Relaxed structures from a DFT study of these cases:
- a Si dangling bond (backed by three Si, a centre of the Pb family) with added H near the interface of Si2N2O on Si(001)
- a Si dangling bond (backed by three Si, a centre of the Pb family) near the interface of Si2N2O on Si(001)

They can include metastable forms and reference structures, such as a clean host or a free molecule. Learned potentials proposed many of the starting structures, and made any amorphous part.

A periodic cell (H9N50O25Si161, charge +1), relaxed in r2SCAN:
245
Lattice="11.5491 0 0 0 11.5491 0 -0.0578 0.2343 28.0609" pbc="T T T"
O 7.358 7.471 0.1
N 11.322 0.23 0.165
N 3.497 3.332 0.356
Si 9.487 3.912 0.706
Si 6.536 11.481 0.664
Si 1.377 0.334 0.886
Si 5.098 3.699 0.912
Si 5.893 7.628 0.857
Si 1.362 7.769 0.898
Si 9.697 0.098 0.977
Si 10.476 7.81 0.978
Si 2.071 4.024 1.132
Si 1.895 9.808 2.029
Si 5.811 1.809 2.094
Si 9.618 5.875 2.063
Si 5.961 9.642 2.089
Si 9.52 2.064 2.239
Si 5.582 5.71 2.176
Si 9.755 9.673 2.241
Si 1.667 2.088 2.402
Si 1.917 5.983 2.355
Si 7.642 5.821 3.43
Si 3.896 9.758 3.364
Si 3.804 1.919 3.47
Si 7.62 1.989 3.579
Si 11.466 5.78 3.583
Si 7.784 9.617 3.558
Si 0.09 9.748 3.604
Si 11.353 2.044 3.729
Si 3.822 5.932 3.677
Si 3.826 0.046 4.868
Si 3.829 3.884 4.85
Si 7.67 3.945 4.874
Si 7.678 7.706 4.904
Si 11.528 7.767 4.904
Si 3.863 7.899 4.902
Si 7.695 11.578 4.897
Si 11.506 0.077 4.997
Si 11.469 3.952 5.031
Si 5.753 0.061 6.239
Si 1.922 3.903 6.248
Si 5.743 3.952 6.222
Si 1.922 0.076 6.276
Si 9.535 3.942 6.317
Si 9.601 7.749 6.287
Si 1.92 7.786 6.257
Si 5.762 7.807 6.289
Si 9.575 11.593 6.321
Si 1.918 2.005 7.625
Si 5.775 2.023 7.57
Si 9.567 1.999 7.64
Si 1.935 5.83 7.598
Si 5.731 5.846 7.624
Si 1.895 9.703 7.636
Si 9.58 5.839 7.678
Si 5.756 9.728 7.656
Si 9.57 9.675 7.676
Si 3.861 2.067 8.938
Si 7.651 2.013 8.997
Si 11.518 2.019 8.96
Si 0.007 5.796 8.967
Si 3.817 5.828 9.001
Si 7.644 5.833 9.015
Si -0.015 9.68 9.005
Si 3.815 9.723 9.011
Si 7.651 9.721 9.046
Si 11.476 0.103 10.318
Si 3.876 0.177 10.301
Si -0.009 7.712 10.315
Si 3.827 7.76 10.331
Si 7.637 7.762 10.346
Si 7.646 0.124 10.389
Si -0.015 3.896 10.387
Si 3.825 3.913 10.403
Si 7.658 3.904 10.401
Si 1.898 0.394 11.571
Si 9.602 7.715 11.627
Si 9.591 0.116 11.723
Si 1.909 7.637 11.679
Si 5.721 7.714 11.705
Si 5.722 0.139 11.77
Si 1.894 3.854 11.793
Si 5.736 3.881 11.785
Si 9.605 3.892 11.755
H 2.194 10.413 11.912
Si 9.595 9.652 12.917
Si 5.697 9.673 12.964
Si 1.922 5.794 13.134
Si 5.75 5.808 13.117
Si 9.569 5.853 13.055
Si 1.889 9.461 13.142
Si 9.647 1.986 13.176
Si 1.89 1.996 13.317
Si 5.726 2.015 13.254
Si 7.659 9.545 14.206
Si 11.482 9.858 14.287
Si 11.485 5.981 14.387
Si 3.826 9.684 14.383
Si 7.732 1.94 14.535
Si 3.861 5.781 14.516
Si 7.679 5.771 14.473
Si 3.813 1.979 14.726
Si 11.493 2.045 14.704
Si 7.657 11.367 15.595
Si 7.602 7.747 15.73
Si 3.792 7.777 15.742
Si -0.015 7.995 15.659
Si 7.821 3.887 15.913
Si -0.005 4.194 15.861
Si 3.802 11.441 15.931
Si 11.436 11.509 15.96
Si 3.81 3.997 16.102
Si 9.559 8.22 16.909
Si 5.853 10.684 16.909
Si 1.858 7.866 17.087
Si 5.665 8.169 17.078
Si 5.9 3.665 17.238
Si 9.359 11.118 17.174
Si 9.734 4.414 17.334
Si 1.797 4.643 17.334
Si 1.828 11.103 17.268
O 9.286 1.008 17.999
N 1.683 6.306 18.026
N 1.904 9.443 17.977
N 9.104 9.587 18.049
N 6.09 2.191 18.264
H 10.084 3.342 18.288
O 5.326 7.262 18.438
O 1.488 3.502 18.489
Si 9.777 6.579 18.469
N 1.93 0.661 18.602
N 6.314 4.691 18.627
Si 6.159 0.496 18.736
N 8.262 7.155 19.079
Si 1.727 2.205 19.424
Si 5.505 5.971 19.434
Si 8.855 1.458 19.489
Si 6.649 3.261 19.511
Si 8.3 8.847 19.482
N 11.021 7.043 19.645
N 4.859 11.209 19.603
Si 3.318 0.342 19.714
Si 1.116 6.554 19.689
Si 1.653 9.452 19.687
N 7.505 0.475 19.874
H 7.907 6.67 19.898
O 6.815 9.384 19.92
N 3.376 2.051 19.957
N 8.249 3.016 19.968
N 4.109 5.132 19.997
O 0.072 9.652 20.017
N 2.107 7.909 20.337
O 10.133 1.163 20.439
N 2.515 10.628 20.601
Si 4.12 3.407 20.667
Si 10.845 8.402 20.724
O 5.713 3.115 20.845
N 1.34 5.307 20.78
O 6.281 6.469 20.832
Si 5.514 10.005 20.75
N 0.811 2.483 20.937
N 9.225 8.782 20.944
Si 2.999 5.467 21.246
N 4.73 8.582 21.427
Si 7.497 0.333 21.594
Si 10.849 2.061 21.592
Si 8.438 3.265 21.688
O 10.051 3.492 21.783
Si 1.34 3.896 21.788
Si 3.078 8.126 21.81
N 3.057 3.872 21.875
N 6.029 11.131 21.985
H 7.697 4.439 22.126
Si 5.911 7.446 22.111
O -0.019 8.2 22.185
Si 2.419 10.777 22.277
N 8.719 10.975 22.334
N 8.041 1.768 22.487
N 3.051 6.577 22.517
Si 8.684 9.292 22.487
N 7.163 8.482 22.745
O 3.612 11.736 22.696
O 1.071 11.419 22.839
N 2.598 9.259 22.985
Si 5.128 0.324 23.212
N 10.753 1.419 23.214
Si 9.139 0.713 23.41
N 5.168 2.035 23.378
H 6.05 2.528 23.43
N 0.804 4.256 23.433
N 5.379 6.383 23.463
H 6.772 8.833 23.62
Si 11.099 8.074 23.747
Si 0.813 1.079 23.891
O 7.942 6.062 23.859
N 10.531 6.497 23.928
N 9.733 9.123 23.916
N 2.199 2.119 23.957
Si 3.773 5.97 23.993
Si 3.874 2.604 24.299
N 3.492 4.311 24.44
Si 11.314 5.099 24.417
Si 6.524 5.961 24.61
Si 2.197 9.362 24.642
Si 1.887 3.672 24.667
Si 9.207 5.942 24.815
N 0.88 8.22 24.844
N 5.392 11.349 24.808
H 1.791 10.701 24.945
N 8.515 11.562 24.901
N 9.868 4.35 25.006
H 5.207 10.402 25.112
O 6.546 4.457 25.214
Si 9.201 10.031 25.282
N 3.207 6.784 25.407
O 0.564 0.71 25.453
O 3.458 9.298 25.735
O 6.431 7.101 25.777
N 0.666 5.534 25.868
Si 1.51 6.983 25.871
N 4.123 2.072 25.968
Si 5.408 0.964 26.066
N 6.853 1.946 26.139
O 8.07 9.187 26.106
O 8.917 6.683 26.235
N 9.786 1.736 26.317
N 1.626 3.238 26.333
O 10.408 10.488 26.284
Si 8.25 0.977 26.363
Si 9.755 3.431 26.436
Si 10.972 0.476 26.54
Si 6.867 3.615 26.59
Si 7.698 7.699 26.6
Si 3.551 7.944 26.647
Si 2.937 2.431 27.141
Si 0.79 4.421 27.251
N 8.362 3.88 27.355
N 1.989 7.672 27.387
O 5.441 11.644 27.454
O 5.776 4.235 27.569
H 10.017 8.189 27.627
N 10.78 3.982 27.688
O 4.716 8.025 27.728
O 2.405 1.011 27.786
N 8.137 0.283 28

A periodic cell (H9N50O25Si161, charge +1), relaxed in HSE06:
245
Lattice="11.5491 0 0 0 11.5491 0 -0.0578 0.2343 28.0609" pbc="T T T"
O 7.345 7.482 0.097
N 11.323 0.223 0.165
N 3.501 3.316 0.37
Si 9.499 3.906 0.717
Si 6.545 11.49 0.665
Si 1.375 0.326 0.886
Si 5.097 3.684 0.93
Si 5.883 7.626 0.853
Si 1.36 7.754 0.904
Si 9.701 0.097 0.972
Si 10.475 7.798 1.005
Si 2.078 4.012 1.136
Si 1.891 9.798 2.032
Si 5.816 1.799 2.112
Si 9.621 5.86 2.084
Si 5.96 9.643 2.086
Si 9.527 2.055 2.245
Si 5.583 5.701 2.176
Si 9.754 9.674 2.247
Si 1.672 2.077 2.406
Si 1.921 5.971 2.362
Si 7.637 5.8 3.436
Si 3.896 9.751 3.364
Si 3.807 1.905 3.476
Si 7.627 1.982 3.588
Si 11.473 5.761 3.591
Si 7.781 9.61 3.561
Si 0.09 9.737 3.607
Si 11.359 2.036 3.735
Si 3.829 5.915 3.68
Si 3.837 3.868 4.856
Si 7.666 3.929 4.89
Si 7.666 7.69 4.894
Si 11.53 7.753 4.902
Si 3.878 7.886 4.894
Si 3.831 11.584 4.876
Si 7.692 11.572 4.901
Si 11.511 0.066 4.998
Si 11.476 3.936 5.045
Si 5.74 3.933 6.243
Si 1.933 7.749 6.238
Si 1.923 0.07 6.277
Si 5.755 0.058 6.253
Si 1.933 3.881 6.256
Si 9.536 3.925 6.325
Si 9.591 7.714 6.268
Si 5.765 7.797 6.299
Si 9.578 11.593 6.316
Si 1.944 1.987 7.642
Si 5.759 2.008 7.603
Si 1.948 5.806 7.604
Si 5.732 5.835 7.632
Si 1.957 9.676 7.601
Si 9.509 9.655 7.633
Si 9.557 1.986 7.657
Si 9.575 5.821 7.686
Si 5.758 9.724 7.661
Si 11.525 9.37 8.796
Si 11.528 2.038 8.946
Si 3.854 2.03 8.997
Si 7.646 2.012 9.017
Si 0.009 5.741 8.959
Si 3.824 5.812 9.013
Si 7.642 5.827 9.027
Si 3.835 9.71 9.035
Si 7.643 9.714 9.071
H 0.051 10.496 9.925
Si 0.003 7.617 10.341
Si 3.829 7.746 10.332
Si 3.842 0.137 10.365
Si 7.646 0.127 10.406
Si -0.007 3.886 10.42
Si 3.819 3.907 10.424
Si 7.655 3.904 10.42
Si 7.634 7.754 10.361
Si -0.02 0.404 10.587
Si 9.601 7.731 11.636
Si 5.717 7.727 11.717
Si 1.926 7.765 11.694
Si 5.724 0.133 11.786
Si 9.55 0.137 11.797
Si 1.976 0.211 11.801
Si 1.902 3.908 11.828
Si 5.731 3.886 11.803
Si 9.601 3.902 11.774
Si 1.895 9.746 12.963
Si 5.692 9.679 12.992
Si 9.635 9.653 12.959
Si 5.744 5.821 13.124
Si 1.92 5.884 13.127
Si 9.573 5.869 13.07
Si 9.639 2.02 13.227
Si 1.907 2.041 13.318
Si 5.716 2.019 13.269
Si 7.666 9.549 14.208
Si 3.771 9.703 14.345
Si 0 9.835 14.297
Si 11.491 6.001 14.399
Si 3.851 5.809 14.52
Si 7.672 5.788 14.476
Si 7.715 1.956 14.56
Si 3.804 2.002 14.746
Si 11.515 2.051 14.72
Si 7.657 11.371 15.601
Si 3.772 7.812 15.73
Si 7.598 7.762 15.738
Si -0.023 8.004 15.679
Si 7.81 3.911 15.919
Si -0.003 4.204 15.864
Si 3.795 11.441 15.921
Si 11.437 11.499 15.958
Si 3.81 4.021 16.105
Si 9.552 8.234 16.918
Si 5.845 10.691 16.906
Si 1.851 7.871 17.097
Si 5.651 8.179 17.068
Si 5.894 3.679 17.247
Si 9.362 11.125 17.176
Si 9.727 4.438 17.325
Si 1.798 4.652 17.341
Si 1.829 11.105 17.275
O 9.286 1.01 18.008
N 1.686 6.31 18.034
N 1.904 9.448 17.988
N 9.102 9.598 18.052
N 6.086 2.2 18.266
H 10.052 3.359 18.277
O 5.324 7.256 18.422
O 1.496 3.499 18.483
Si 9.771 6.595 18.471
N 1.938 0.66 18.613
N 6.311 4.693 18.637
Si 6.155 0.504 18.735
N 8.261 7.168 19.086
Si 1.732 2.209 19.428
Si 5.5 5.977 19.43
Si 8.85 1.462 19.493
Si 6.644 3.262 19.517
Si 8.302 8.86 19.481
N 11.021 7.048 19.646
N 4.86 11.216 19.604
Si 3.319 0.345 19.72
Si 1.115 6.559 19.692
Si 1.658 9.455 19.696
N 7.496 0.486 19.878
H 7.899 6.688 19.904
O 6.818 9.399 19.924
N 3.374 2.053 19.968
N 8.247 3.02 19.969
N 4.108 5.133 19.998
O 0.082 9.653 20.035
N 2.108 7.91 20.343
O 10.125 1.171 20.444
N 2.529 10.626 20.613
Si 4.119 3.415 20.666
Si 10.847 8.402 20.725
O 5.71 3.12 20.849
N 1.343 5.311 20.783
O 6.266 6.48 20.83
Si 5.518 10.018 20.753
N 0.809 2.491 20.936
N 9.229 8.796 20.941
Si 2.999 5.474 21.244
N 4.73 8.596 21.434
Si 7.495 0.34 21.595
Si 10.847 2.066 21.592
Si 8.439 3.263 21.685
O 10.049 3.493 21.785
Si 1.342 3.899 21.79
Si 3.081 8.134 21.808
N 3.058 3.88 21.879
N 6.027 11.142 21.991
H 7.699 4.436 22.129
Si 5.905 7.454 22.109
O -0.034 8.183 22.189
Si 2.424 10.776 22.289
N 8.711 10.979 22.34
N 8.045 1.769 22.487
N 3.066 6.584 22.512
Si 8.682 9.296 22.482
N 7.164 8.483 22.741
O 3.615 11.724 22.733
O 1.081 11.432 22.842
N 2.587 9.255 22.99
Si 5.133 0.326 23.226
N 10.755 1.42 23.211
Si 9.142 0.716 23.405
N 5.167 2.035 23.394
H 6.042 2.537 23.417
N 0.8 4.259 23.435
N 5.381 6.392 23.47
H 6.77 8.842 23.61
Si 11.09 8.07 23.749
Si 0.814 1.09 23.889
O 7.944 6.058 23.87
N 9.73 9.127 23.913
N 2.194 2.135 23.962
Si 3.775 5.976 23.989
N 10.525 6.497 23.952
Si 3.866 2.609 24.302
N 3.49 4.319 24.443
Si 11.31 5.097 24.422
Si 6.525 5.978 24.619
Si 2.181 9.352 24.644
Si 1.885 3.689 24.676
Si 9.202 5.941 24.832
N 0.87 8.208 24.846
N 5.408 11.355 24.821
H 1.752 10.685 24.942
N 8.528 11.574 24.905
N 9.87 4.354 25.024
H 5.189 10.419 25.132
O 6.549 4.487 25.251
Si 9.207 10.039 25.278
O 0.562 0.715 25.449
N 3.203 6.794 25.403
O 3.436 9.302 25.746
O 6.433 7.131 25.771
N 0.686 5.513 25.863
Si 1.509 6.976 25.867
N 4.124 2.077 25.97
Si 5.418 0.981 26.066
N 6.865 1.958 26.144
O 8.087 9.195 26.114
O 8.906 6.684 26.247
N 9.793 1.74 26.33
N 1.634 3.233 26.341
O 10.411 10.492 26.281
Si 8.258 0.983 26.366
Si 9.762 3.434 26.449
Si 10.974 0.477 26.537
Si 6.879 3.622 26.605
Si 7.698 7.713 26.6
Si 3.538 7.946 26.648
Si 2.939 2.425 27.145
Si 0.799 4.412 27.253
N 8.374 3.878 27.374
N 1.978 7.66 27.39
O 5.449 11.672 27.461
O 5.792 4.214 27.601
N 10.789 3.985 27.699
O 4.697 8.016 27.736
H 10.012 8.166 27.655
O 2.403 1.008 27.794
N 8.141 0.29 28.003

A periodic cell (H9N50O25Si161, net moment 1 μB), relaxed in HSE06:
245
Lattice="11.5491 0 0 0 11.5491 0 -0.0578 0.2343 28.0609" pbc="T T T"
O 7.345 7.48 0.095
N 11.323 0.219 0.165
N 3.499 3.308 0.366
Si 9.5 3.899 0.723
Si 6.542 11.485 0.671
Si 1.376 0.318 0.89
Si 5.097 3.674 0.925
Si 5.882 7.62 0.857
Si 1.359 7.748 0.909
Si 9.7 0.09 0.977
Si 10.474 7.791 1.009
Si 2.077 4.003 1.141
Si 1.889 9.792 2.036
Si 5.816 1.794 2.116
Si 9.623 5.85 2.087
Si 5.958 9.638 2.087
Si 5.586 5.684 2.165
Si 9.528 2.049 2.25
Si 9.753 9.667 2.251
Si 1.672 2.068 2.411
Si 1.921 5.962 2.364
Si 7.632 5.785 3.428
Si 3.897 9.743 3.366
Si 3.807 1.897 3.483
Si 7.627 1.975 3.593
Si 11.474 5.755 3.596
Si 7.779 9.602 3.562
Si 0.089 9.73 3.613
Si 11.36 2.027 3.743
Si 3.837 5.901 3.671
Si 3.834 3.862 4.862
Si 7.668 3.923 4.895
Si 7.663 7.672 4.882
Si 11.531 7.745 4.909
Si 3.882 7.868 4.882
Si 3.828 11.576 4.882
Si 7.694 11.564 4.906
Si 11.509 0.058 5.008
Si 11.476 3.931 5.052
Si 5.74 3.927 6.248
Si 1.946 7.743 6.23
Si 1.922 0.059 6.288
Si 5.755 0.052 6.256
Si 1.932 3.878 6.269
Si 9.538 3.919 6.337
Si 9.579 7.704 6.259
Si 5.766 7.791 6.293
Si 9.576 11.582 6.328
Si 5.759 2.002 7.609
Si 1.94 5.811 7.609
Si 5.732 5.834 7.634
Si 9.511 9.625 7.617
Si 1.948 9.651 7.59
Si 1.932 1.98 7.651
Si 9.57 1.977 7.666
Si 9.581 5.824 7.689
Si 5.756 9.716 7.662
Si 11.518 9.337 8.755
Si 3.85 2.027 8.999
Si 7.651 2.007 9.019
Si -0.019 2.052 8.973
Si 0.008 5.767 8.976
Si 3.822 5.813 9.013
Si 7.645 5.826 9.026
Si 3.824 9.713 9.026
Si 7.649 9.715 9.059
H 0.006 10.611 9.772
Si 0.001 7.643 10.332
Si 3.825 7.753 10.331
Si 3.837 0.134 10.37
Si 7.656 0.122 10.41
Si -0.003 3.898 10.41
Si 3.817 3.908 10.425
Si 7.659 3.904 10.422
Si 7.637 7.758 10.358
Si -0.015 0.449 10.627
Si 9.606 7.741 11.634
Si 5.717 7.733 11.712
Si 1.919 7.775 11.691
Si 5.726 0.138 11.782
Si 1.971 0.227 11.804
Si 9.558 0.155 11.802
Si 1.897 3.908 11.826
Si 5.732 3.887 11.802
Si 9.609 3.901 11.772
Si 5.693 9.685 12.991
Si 9.63 9.665 12.953
Si 1.901 9.758 12.957
Si 5.744 5.826 13.12
Si 1.922 5.889 13.119
Si 9.572 5.874 13.061
Si 9.632 2.021 13.228
Si 1.917 2.042 13.318
Si 5.717 2.023 13.272
Si 7.667 9.559 14.209
Si 3.77 9.712 14.346
Si 0.001 9.84 14.288
Si 11.492 6.004 14.393
Si 3.851 5.817 14.517
Si 7.673 5.796 14.471
Si 7.714 1.97 14.568
Si 11.516 2.054 14.711
Si 3.807 2.014 14.754
Si 7.655 11.381 15.602
Si 3.775 7.82 15.729
Si 7.598 7.769 15.735
Si -0.021 8.01 15.672
Si 7.807 3.924 15.92
Si -0.001 4.205 15.859
Si 3.798 11.451 15.923
Si 11.438 11.504 15.953
Si 3.816 4.032 16.107
Si 9.554 8.239 16.913
Si 5.845 10.695 16.905
Si 1.851 7.875 17.091
Si 5.652 8.184 17.068
Si 5.896 3.69 17.248
Si 9.363 11.129 17.172
Si 9.728 4.444 17.32
Si 1.799 4.655 17.335
Si 1.829 11.109 17.271
O 9.289 1.012 18.012
N 1.686 6.314 18.035
N 1.903 9.452 17.99
N 9.104 9.602 18.054
N 6.086 2.207 18.271
H 10.046 3.371 18.283
O 5.326 7.263 18.427
O 1.499 3.505 18.487
Si 9.77 6.599 18.464
N 1.938 0.663 18.616
N 6.314 4.699 18.646
Si 6.155 0.508 18.732
N 8.262 7.17 19.09
Si 1.733 2.212 19.425
Si 5.503 5.983 19.432
Si 8.849 1.464 19.493
Si 6.644 3.266 19.52
Si 8.303 8.862 19.478
N 11.022 7.051 19.645
N 4.861 11.221 19.609
Si 3.318 0.347 19.719
Si 1.116 6.562 19.687
Si 1.659 9.457 19.694
N 7.496 0.489 19.88
H 7.906 6.689 19.91
O 6.82 9.401 19.932
N 3.374 2.056 19.971
N 8.246 3.021 19.974
N 4.11 5.138 20.001
O 0.085 9.656 20.043
N 2.109 7.912 20.344
O 10.123 1.174 20.449
N 2.531 10.627 20.614
Si 4.12 3.419 20.665
Si 10.848 8.402 20.724
N 1.342 5.316 20.784
O 6.267 6.484 20.834
Si 5.518 10.021 20.753
N 0.808 2.494 20.936
O 5.709 3.124 20.854
N 9.23 8.798 20.942
Si 2.998 5.477 21.243
N 4.731 8.6 21.438
Si 7.496 0.341 21.595
Si 10.847 2.069 21.593
Si 8.438 3.263 21.688
O 10.047 3.495 21.791
Si 1.342 3.903 21.789
Si 3.08 8.135 21.807
N 3.058 3.884 21.878
N 6.029 11.143 21.993
H 7.697 4.434 22.134
Si 5.906 7.458 22.111
O -0.034 8.179 22.189
Si 2.424 10.777 22.289
N 8.712 10.98 22.34
N 8.044 1.769 22.492
N 3.067 6.586 22.513
Si 8.684 9.296 22.481
N 7.166 8.482 22.745
O 3.615 11.72 22.74
O 1.081 11.433 22.843
N 2.583 9.254 22.99
Si 5.134 0.324 23.229
N 10.754 1.421 23.212
Si 9.142 0.716 23.408
N 5.166 2.034 23.396
H 6.04 2.538 23.417
N 0.801 4.26 23.435
N 5.382 6.392 23.471
H 6.779 8.834 23.62
Si 11.09 8.067 23.748
Si 0.813 1.09 23.89
O 7.945 6.056 23.868
N 9.732 9.126 23.912
N 2.193 2.135 23.961
Si 3.775 5.975 23.99
N 10.525 6.494 23.953
Si 3.864 2.607 24.304
N 3.491 4.318 24.443
Si 11.311 5.094 24.424
Si 6.527 5.975 24.618
Si 2.179 9.348 24.645
Si 1.885 3.689 24.677
Si 9.202 5.936 24.832
N 0.87 8.202 24.846
N 5.409 11.352 24.823
H 1.746 10.68 24.944
N 8.528 11.57 24.905
N 9.87 4.35 25.024
H 5.185 10.417 25.133
O 6.554 4.482 25.246
Si 9.208 10.037 25.277
O 0.561 0.712 25.449
N 3.203 6.793 25.402
O 3.434 9.3 25.746
O 6.436 7.127 25.77
N 0.689 5.507 25.862
Si 1.51 6.972 25.87
N 4.121 2.071 25.969
Si 5.419 0.978 26.067
N 6.866 1.954 26.138
O 8.089 9.19 26.11
O 8.906 6.679 26.246
N 9.792 1.737 26.326
N 1.632 3.228 26.338
O 10.413 10.489 26.278
Si 8.258 0.979 26.369
Si 10.974 0.475 26.54
Si 9.761 3.43 26.451
Si 6.88 3.616 26.603
Si 7.699 7.709 26.603
Si 3.536 7.944 26.651
Si 2.936 2.418 27.147
Si 0.799 4.405 27.257
N 8.373 3.874 27.373
N 1.978 7.656 27.39
O 5.449 11.67 27.461
O 5.783 4.201 27.589
N 10.788 3.98 27.697
O 4.701 8.013 27.731
H 10.012 8.159 27.658
O 2.399 1 27.79
N 8.14 0.286 28.003

A periodic cell (H9N50O25Si161, net moment 1 μB), relaxed in HSE06:
245
Lattice="11.5491 0 0 0 11.5491 0 -0.0578 0.2343 28.0609" pbc="T T T"
O 7.34 7.489 0.092
N 11.322 0.227 0.162
N 3.5 3.324 0.367
Si 9.499 3.911 0.724
Si 6.541 11.497 0.671
Si 1.374 0.329 0.89
Si 5.095 3.692 0.938
Si 5.88 7.635 0.857
Si 1.354 7.76 0.905
Si 9.699 0.101 0.975
Si 10.469 7.805 1.007
Si 2.075 4.015 1.14
Si 1.884 9.803 2.038
Si 5.812 1.806 2.119
Si 9.616 5.867 2.089
Si 5.955 9.65 2.091
Si 9.525 2.06 2.25
Si 5.577 5.715 2.186
Si 9.75 9.681 2.253
Si 1.666 2.08 2.41
Si 1.914 5.977 2.364
Si 7.633 5.815 3.448
Si 3.889 9.759 3.373
Si 3.8 1.911 3.484
Si 7.623 1.99 3.595
Si 11.467 5.774 3.6
Si 7.776 9.62 3.567
Si 0.084 9.747 3.617
Si 11.355 2.041 3.743
Si 3.818 5.934 3.689
Si 3.816 0.041 4.886
Si 3.825 3.881 4.857
Si 7.662 3.939 4.897
Si 7.672 7.705 4.911
Si 11.523 7.765 4.916
Si 3.854 7.902 4.913
Si 7.689 11.581 4.911
Si 11.503 0.075 5.013
Si 11.469 3.946 5.048
Si 5.729 3.937 6.243
Si 1.914 0.069 6.299
Si 5.746 0.061 6.254
Si 1.925 3.895 6.261
Si 9.532 3.937 6.334
Si 9.592 7.749 6.296
Si 1.912 7.789 6.272
Si 5.757 7.806 6.298
Si 9.568 11.595 6.334
Si 1.918 2.002 7.643
Si 5.748 2.012 7.604
Si 1.932 5.825 7.602
Si 5.72 5.842 7.63
Si 9.574 1.998 7.662
Si 9.579 5.839 7.686
Si 1.876 9.698 7.663
Si 5.747 9.726 7.665
Si 9.562 9.675 7.682
Si 3.837 2.023 8.992
Si 7.646 2.012 9.005
Si 11.528 2.005 8.985
Si 0.007 5.798 8.972
Si 3.81 5.819 9.012
Si 7.637 5.828 9.017
Si 3.811 9.716 9.02
Si 11.503 9.689 9.031
Si 7.645 9.725 9.054
Si 11.517 7.709 10.323
Si 3.792 7.756 10.332
Si 7.598 7.759 10.346
Si 3.814 0.127 10.367
Si 7.636 0.13 10.403
Si 11.507 0.107 10.359
Si -0.008 3.9 10.389
Si 3.808 3.905 10.414
Si 7.652 3.903 10.41
Si 9.557 7.665 11.62
Si 1.889 0.164 11.724
Si 9.588 0.173 11.714
Si 5.688 7.722 11.704
Si 1.884 7.761 11.698
Si 5.709 0.13 11.769
Si 1.886 3.898 11.813
Si 5.725 3.881 11.788
Si 9.609 3.899 11.752
H 11.05 9.561 11.845
Si 9.777 9.685 12.86
Si 1.91 9.746 12.963
Si 5.709 9.675 12.976
Si 5.735 5.815 13.111
Si 9.559 5.84 13.073
Si 1.914 5.872 13.111
Si 9.649 2.01 13.185
Si 1.884 1.996 13.259
Si 5.714 2.01 13.253
Si 7.699 9.525 14.163
Si 3.791 9.696 14.331
Si 0.042 9.852 14.333
Si 11.489 5.999 14.389
Si 7.728 1.944 14.525
Si 3.842 5.801 14.507
Si 7.661 5.767 14.47
Si 3.785 1.983 14.705
Si 11.516 2.049 14.694
Si 7.697 11.353 15.56
Si 3.779 7.805 15.716
Si 7.608 7.75 15.713
Si -0.017 8.001 15.678
Si 7.81 3.888 15.907
Si -0.001 4.198 15.851
Si 3.814 11.435 15.904
Si 11.456 11.515 15.972
Si 3.803 4.001 16.079
Si 9.555 8.226 16.906
Si 5.873 10.676 16.871
Si 5.661 8.167 17.047
Si 1.86 7.865 17.088
Si 5.89 3.662 17.228
Si 9.378 11.12 17.165
Si 9.729 4.429 17.313
Si 1.801 4.643 17.328
Si 1.848 11.104 17.267
O 9.275 1.004 17.998
N 1.696 6.302 18.031
N 1.915 9.445 17.984
N 9.106 9.593 18.044
N 6.084 2.188 18.259
H 10.053 3.357 18.276
O 5.335 7.253 18.413
O 1.507 3.494 18.483
Si 9.773 6.589 18.46
N 1.956 0.657 18.612
N 6.303 4.681 18.623
Si 6.168 0.49 18.713
N 8.267 7.163 19.087
Si 1.743 2.205 19.424
Si 5.504 5.971 19.418
Si 8.849 1.458 19.483
Si 6.641 3.254 19.504
Si 8.309 8.856 19.472
N 11.027 7.047 19.636
N 4.87 11.205 19.582
Si 3.332 0.341 19.712
Si 1.121 6.555 19.681
Si 1.67 9.453 19.688
N 7.499 0.479 19.871
H 7.907 6.684 19.907
O 6.826 9.393 19.927
N 3.382 2.048 19.975
N 8.244 3.014 19.959
N 4.112 5.132 19.997
O 0.095 9.654 20.037
N 2.113 7.906 20.338
O 10.127 1.171 20.434
N 2.545 10.621 20.61
Si 4.124 3.416 20.665
Si 10.855 8.4 20.716
Si 5.521 10.014 20.742
O 5.714 3.12 20.844
N 1.344 5.311 20.781
O 6.268 6.474 20.822
N 0.813 2.489 20.933
N 9.238 8.799 20.933
Si 3 5.474 21.24
N 4.735 8.593 21.428
Si 7.493 0.339 21.586
Si 10.849 2.065 21.582
Si 8.437 3.26 21.673
O 10.047 3.49 21.775
Si 1.344 3.899 21.787
Si 3.084 8.133 21.802
N 3.061 3.881 21.876
N 6.022 11.143 21.982
H 7.701 4.434 22.119
Si 5.909 7.449 22.1
O -0.032 8.178 22.184
Si 2.427 10.776 22.284
N 8.707 10.978 22.336
N 8.043 1.768 22.479
N 3.068 6.584 22.509
Si 8.686 9.295 22.473
N 7.172 8.473 22.734
O 3.614 11.722 22.742
O 1.083 11.435 22.833
N 2.587 9.253 22.985
Si 5.135 0.327 23.224
N 10.753 1.419 23.202
Si 9.14 0.717 23.4
N 5.164 2.037 23.39
H 6.038 2.542 23.417
N 0.799 4.26 23.431
N 5.383 6.39 23.465
H 6.791 8.809 23.618
Si 11.09 8.07 23.744
Si 0.812 1.09 23.883
O 7.943 6.052 23.869
N 9.732 9.13 23.907
N 2.191 2.137 23.959
Si 3.775 5.977 23.987
N 10.524 6.498 23.951
Si 3.863 2.609 24.301
N 3.488 4.321 24.441
Si 11.31 5.097 24.42
Si 6.525 5.978 24.617
Si 2.182 9.35 24.639
Si 1.882 3.692 24.676
Si 9.202 5.94 24.832
N 0.871 8.207 24.841
N 5.414 11.36 24.819
H 1.748 10.684 24.933
N 8.528 11.578 24.901
N 9.87 4.355 25.024
H 5.203 10.422 25.129
O 6.544 4.489 25.254
Si 9.207 10.043 25.272
O 0.558 0.714 25.442
N 3.204 6.798 25.4
O 3.434 9.305 25.742
O 6.434 7.136 25.763
N 0.69 5.512 25.858
Si 1.51 6.977 25.866
N 4.121 2.078 25.968
Si 5.419 0.985 26.066
N 6.864 1.963 26.14
O 8.086 9.197 26.103
O 8.903 6.686 26.244
N 9.792 1.744 26.325
N 1.632 3.233 26.339
O 10.41 10.495 26.276
Si 8.257 0.987 26.367
Si 10.973 0.48 26.537
Si 9.761 3.437 26.452
Si 6.878 3.626 26.61
Si 7.696 7.717 26.599
Si 3.535 7.951 26.648
Si 2.938 2.429 27.149
Si 0.799 4.413 27.256
N 8.373 3.882 27.373
N 1.976 7.663 27.387
O 5.449 11.677 27.46
O 5.791 4.217 27.606
N 10.788 3.99 27.698
O 4.698 8.022 27.731
H 10.003 8.174 27.658
O 2.401 1.012 27.793
N 8.139 0.295 28.001
